Relaxed structures: Pm-3m Ti3AlN(100) on Pnma FeB(210)

2 cells of Ti3AlN(100) on 1 of FeB(210), with [010] along [001]; the film is strained by −1.0% and −2.7% in the plane and +2.2% along its normal. The learned potential PET-MAD placed the film on the substrate, for up to three pairs of terminations. DFT then relaxed up to 6 Å on each side of the interface, with the rest of the substrate held and the rest of the film rigid, and the same atoms of each slab alone.

The interface (6 Al, 24 B, 24 Fe, 6 N and 18 Ti atoms), relaxed in r2SCAN+rVV10:
78
Lattice="4.0674 0 0 0 8.0003 0 0 0 36" pbc="T T F"
B 1.568 3.647 6.512
B 0.466 7.647 6.512
Fe 1.55 1.514 6.653
Fe 0.484 5.514 6.653
Fe 3.583 3.109 7.084
Fe 2.518 7.109 7.084
B 3.602 0.977 7.225
B 2.499 4.977 7.225
B 0.466 1.772 8.508
B 1.568 5.772 8.508
Fe 1.55 3.639 8.649
Fe 0.484 7.639 8.649
Fe 2.518 1.234 9.08
Fe 3.583 5.234 9.08
B 3.602 3.102 9.222
B 2.499 7.102 9.222
B 0.466 3.897 10.505
B 1.568 7.897 10.505
Fe 0.484 1.764 10.646
Fe 1.55 5.764 10.646
Fe 2.518 3.36 11.076
Fe 3.583 7.36 11.076
B 2.499 1.227 11.218
B 3.602 5.227 11.218
B 1.568 2.022 12.501
B 0.466 6.022 12.501
Fe 0.484 3.889 12.642
Fe 1.55 7.89 12.642
Fe 3.581 1.484 13.082
Fe 2.519 5.484 13.082
B 2.498 3.353 13.21
B 3.602 7.353 13.21
B 0.459 0.141 14.503
B 1.572 4.141 14.503
Fe 1.567 2.004 14.639
Fe 0.463 6.004 14.639
Fe 3.603 3.612 15.04
Fe 2.495 7.612 15.04
B 3.621 1.479 15.225
B 2.476 5.479 15.225
B 0.538 2.254 16.524
B 1.49 6.254 16.524
Fe 0.446 0.127 16.653
Fe 1.583 4.127 16.653
Fe 2.582 1.777 17.038
Fe 3.513 5.777 17.037
B 3.706 3.614 17.124
B 2.39 7.614 17.123
Ti 0.769 2.132 18.813
Ti 1.256 6.132 18.815
Ti 3.134 0.022 19.107
Ti 2.957 4.022 19.106
N 2.772 1.977 19.177
N 3.319 5.978 19.177
Al 1.033 0.017 21.216
Ti 3.049 2.021 21.223
Al 0.991 4.016 21.216
Ti 3.045 6.02 21.226
Ti 3.045 0.015 23.291
Ti 1.01 2.018 23.311
N 3.039 2.014 23.331
Ti 3.045 4.016 23.291
Ti 1.013 6.019 23.314
N 3.051 6.014 23.331
Al 1.011 0.016 25.401
Ti 3.044 2.016 25.428
Al 1.011 4.016 25.401
Ti 3.044 6.017 25.428
Ti 3.043 0.015 27.515
Ti 1.008 2.015 27.507
N 3.044 2.015 27.512
Ti 3.043 4.015 27.515
Ti 1.008 6.015 27.507
N 3.044 6.015 27.512
Al 1.01 0.018 29.517
Al 1.01 4.018 29.517
Ti 3.039 2.018 29.56
Ti 3.039 6.018 29.56

The strained slab of Pm-3m Ti3AlN(100) alone (6 Al, 6 N and 18 Ti atoms), relaxed in r2SCAN+rVV10:
30
Lattice="4.0674 0 0 0 8.0003 0 0 0 24" pbc="T T F"
N 3.05 2.015 6.705
N 3.049 6.015 6.705
Ti 3.049 0.015 7.013
Ti 1.016 2.015 7.037
Ti 3.049 4.015 7.012
Ti 1.016 6.016 7.037
Al 1.015 0.015 8.938
Al 1.015 4.015 8.938
Ti 3.049 2.016 8.958
Ti 3.049 6.015 8.958
N 3.05 2.015 11.045
N 3.05 6.016 11.045
Ti 3.05 0.015 11.058
Ti 1.016 2.015 11.054
Ti 3.05 4.016 11.059
Ti 1.016 6.015 11.054
Al 1.017 0.014 13.122
Ti 3.05 2.015 13.148
Al 1.017 4.014 13.122
Ti 3.05 6.015 13.148
Ti 3.049 0.014 15.236
Ti 1.014 2.014 15.228
N 3.05 2.013 15.233
Ti 3.049 4.014 15.236
Ti 1.014 6.014 15.228
N 3.05 6.013 15.233
Al 1.016 0.016 17.238
Al 1.016 4.016 17.238
Ti 3.045 2.017 17.28
Ti 3.045 6.017 17.28

The interface (6 Al, 24 B, 24 Fe, 6 N and 18 Ti atoms), relaxed in r2SCAN+rVV10:
78
Lattice="4.0674 0 0 0 8.0003 0 0 0 38.4" pbc="T T F"
B 1.568 3.647 7.686
B 0.466 7.647 7.686
Fe 1.55 1.514 7.827
Fe 0.484 5.514 7.827
Fe 3.583 3.109 8.258
Fe 2.518 7.109 8.258
B 3.602 0.977 8.399
B 2.499 4.977 8.399
B 0.466 1.772 9.682
B 1.568 5.772 9.682
Fe 1.55 3.639 9.823
Fe 0.484 7.639 9.823
Fe 2.518 1.234 10.254
Fe 3.583 5.234 10.254
B 3.602 3.102 10.395
B 2.499 7.102 10.395
B 0.466 3.897 11.678
B 1.568 7.897 11.678
Fe 0.484 1.764 11.819
Fe 1.55 5.764 11.819
Fe 2.518 3.36 12.25
Fe 3.583 7.36 12.25
B 2.499 1.227 12.391
B 3.602 5.227 12.391
B 1.568 2.022 13.674
B 0.466 6.022 13.674
Fe 0.484 3.889 13.815
Fe 1.55 7.89 13.815
Fe 3.584 1.479 14.253
Fe 2.517 5.479 14.252
B 2.505 3.347 14.386
B 3.596 7.347 14.386
B 0.47 0.12 15.679
B 1.564 4.12 15.679
Fe 1.56 1.988 15.801
Fe 0.474 5.989 15.801
Fe 3.596 3.586 16.224
Fe 2.506 7.586 16.224
B 3.635 1.452 16.384
B 2.466 5.452 16.384
B 0.503 2.218 17.728
B 1.531 6.218 17.728
Fe 0.458 0.087 17.832
Fe 1.576 4.087 17.832
Fe 2.54 1.687 18.125
Fe 3.562 5.687 18.125
B 3.65 3.538 18.346
B 2.451 7.538 18.346
Ti 0.88 2.264 20.048
Ti 1.153 6.264 20.048
Al 3.093 0.242 20.27
Al 3.008 4.242 20.27
Ti 1.009 0.202 22.235
N 1.01 2.195 22.202
Ti 3.037 2.216 22.246
Ti 1.024 4.202 22.235
N 1.023 6.196 22.201
Ti 3.063 6.217 22.246
Al 3.051 0.189 24.329
Ti 1.016 2.193 24.335
Al 3.05 4.189 24.328
Ti 1.018 6.194 24.335
Ti 1.018 0.185 26.449
N 1.016 2.185 26.436
Ti 3.049 2.183 26.449
Ti 1.018 4.186 26.449
N 1.016 6.186 26.436
Ti 3.049 6.183 26.449
Al 3.052 0.187 28.542
Ti 1.018 2.188 28.537
Al 3.052 4.187 28.542
Ti 1.018 6.188 28.537
Ti 1.016 0.186 30.439
Ti 3.05 2.188 30.449
Ti 1.016 4.186 30.439
Ti 3.05 6.188 30.449
N 1.018 2.186 30.785
N 1.018 6.186 30.785

The strained slab of Pm-3m Ti3AlN(100) alone (6 Al, 6 N and 18 Ti atoms), relaxed in r2SCAN+rVV10:
30
Lattice="4.0674 0 0 0 8.0003 0 0 0 24" pbc="T T F"
Al 3.049 0.137 6.716
Ti 1.016 2.137 6.702
Al 3.049 4.137 6.716
Ti 1.016 6.136 6.702
Ti 1.015 0.136 8.757
N 1.015 2.136 8.756
Ti 3.049 2.137 8.777
Ti 1.015 4.136 8.759
N 1.015 6.137 8.756
Ti 3.049 6.136 8.777
Al 3.049 0.136 10.848
Ti 1.016 2.135 10.845
Al 3.049 4.137 10.849
Ti 1.016 6.137 10.845
Ti 1.016 0.138 12.946
N 1.015 2.138 12.933
Ti 3.047 2.136 12.946
Ti 1.016 4.138 12.946
N 1.015 6.138 12.933
Ti 3.047 6.136 12.946
Al 3.05 0.14 15.039
Ti 1.016 2.14 15.034
Al 3.05 4.14 15.039
Ti 1.016 6.141 15.034
Ti 1.014 0.138 16.936
Ti 3.048 2.141 16.946
Ti 1.014 4.138 16.936
Ti 3.048 6.141 16.946
N 1.017 2.138 17.283
N 1.017 6.138 17.283
